Relaxed structures from a DFT study of the aqueous cleavage of the Si-O bond of Si(OH)3-OAl(OH)2(H2O) (a cluster model of a silicate of Al) by HF2⁻; 3 further explicit waters

They can include metastable forms and fragments. Learned potentials proposed many of the starting structures.

The reactants' complex (1 Al, 2 F, 14 H, 10 O and 1 Si atoms, charge -1, singlet), relaxed in B3LYP-D4 in a continuum of water:
28
pbc="F F F"
O 1.158 -1.514 -0.262
Al 1.56 0.158 0.319
O 3.284 0.258 0.254
O 0.794 1.305 -0.876
O 0.767 0.39 1.829
Si -0.546 0.293 2.757
O -1.295 -1.151 2.552
O -1.552 1.561 2.49
O -0.203 0.448 4.36
F 0.165 0.346 -3.013
F -1.165 -2.116 0.15
O 1.504 -1.858 -2.826
O -1.691 1.978 -0.2
O -2.072 -0.288 -1.581
H 0.17 -1.821 -0.092
H 3.715 1.111 0.399
H 0.573 0.913 -1.834
H -0.068 1.713 -0.576
H -1.278 -1.549 1.636
H -1.687 1.789 1.538
H 1.021 -1.005 -3.023
H 0.261 -0.284 4.791
H 2.415 -1.719 -3.126
H -2.142 2.731 -0.61
H 1.369 -1.723 -1.229
H -1.981 1.163 -0.703
H -1.301 -0.14 -2.177
H -1.775 -0.989 -0.95

The products' complex (1 Al, 2 F, 14 H, 10 O and 1 Si atoms, charge -1, singlet), relaxed in B3LYP-D4 in a continuum of water:
28
pbc="F F F"
O -0.496 1.758 3.269
Al -0.622 1.01 1.704
O -2.212 0.287 1.474
O 0.577 -0.341 1.509
O -0.31 2.07 0.321
Si -1.457 -0.483 -1.989
O -0.435 -1.725 -1.727
O -2.709 -0.552 -0.967
O -0.692 0.945 -2.038
F -2.095 -0.685 -3.456
F 2.727 -0.231 0.383
O 2.149 -1.339 -1.888
O 2.428 2.367 -0.194
O -0.331 -2.713 0.832
H 0.35 2.144 3.533
H -2.546 -0.318 2.151
H 1.512 -0.268 1.037
H 0.213 -1.26 1.317
H 0.556 -1.569 -1.839
H -2.561 -0.262 -0.013
H -0.521 1.413 -1.166
H 2.409 -0.898 -1.029
H -0.747 2.934 0.331
H 2.381 -0.704 -2.582
H 2.661 1.429 -0.005
H 1.459 2.375 -0.029
H -0.467 -2.487 -0.119
H -1.218 -2.896 1.18

An intermediate (1 Al, 2 F, 14 H, 10 O and 1 Si atoms, charge -1, singlet), relaxed in B3LYP-D4 in a continuum of water:
28
pbc="F F F"
O 1.49 -1.444 -1.626
Al 1.462 0.257 -1.127
O 2.819 1.198 -1.703
O 0.03 1.025 -1.946
O 1.248 0.29 0.582
Si 0.238 0.21 1.852
O 0.81 0.412 3.418
O 0.434 -1.557 2.005
O -1.427 0.014 1.595
F -1.854 -0.283 -2.596
F -0.052 2.002 1.801
O -2.27 -1.668 -0.439
O 0.004 -2.812 -0.104
O -0.788 3.111 -0.51
H 1.548 -1.675 -2.563
H 3.687 1.023 -1.318
H -0.308 1.848 -1.489
H -0.827 0.428 -2.248
H 0.787 1.335 3.708
H -0.049 -1.951 2.746
H -2.069 -1.033 0.289
H -1.9 0.857 1.531
H -2.159 -1.138 -1.279
H -0.94 -2.466 -0.314
H 0.622 -2.332 -0.787
H 0.216 -2.332 0.824
H -0.494 2.775 0.371
H -0.258 3.907 -0.671

An intermediate (1 Al, 2 F, 14 H, 10 O and 1 Si atoms, charge -1, singlet), relaxed in B3LYP-D4 in a continuum of water:
28
pbc="F F F"
O -0.522 0.969 2.606
Al -1.224 0.229 1.175
O -2.846 0.787 0.792
O -1.091 -1.517 1.292
O -0.259 0.621 -0.304
Si -0.596 1.04 -2.061
O 0.591 2.216 -1.932
O -2.187 1.382 -1.757
O -0.138 -0.539 -2.453
F -0.827 1.4 -3.732
F 2.36 -2.622 -0.274
O 2.12 0.544 2.873
O 2.286 0.077 0.17
O 0.059 -2.606 -0.788
H -0.695 1.909 2.759
H -3.206 1.527 1.301
H -0.413 -2.274 0.038
H -1.545 -2.006 1.991
H 0.759 2.672 -2.769
H -2.516 1.24 -0.836
H -0.171 -0.73 -3.402
H 1.135 0.69 2.841
H 0.721 0.426 -0.165
H 2.242 -0.25 3.415
H 2.32 0.203 1.15
H 2.399 -0.888 0.031
H 1.288 -2.64 -0.513
H -0.044 -1.86 -1.445
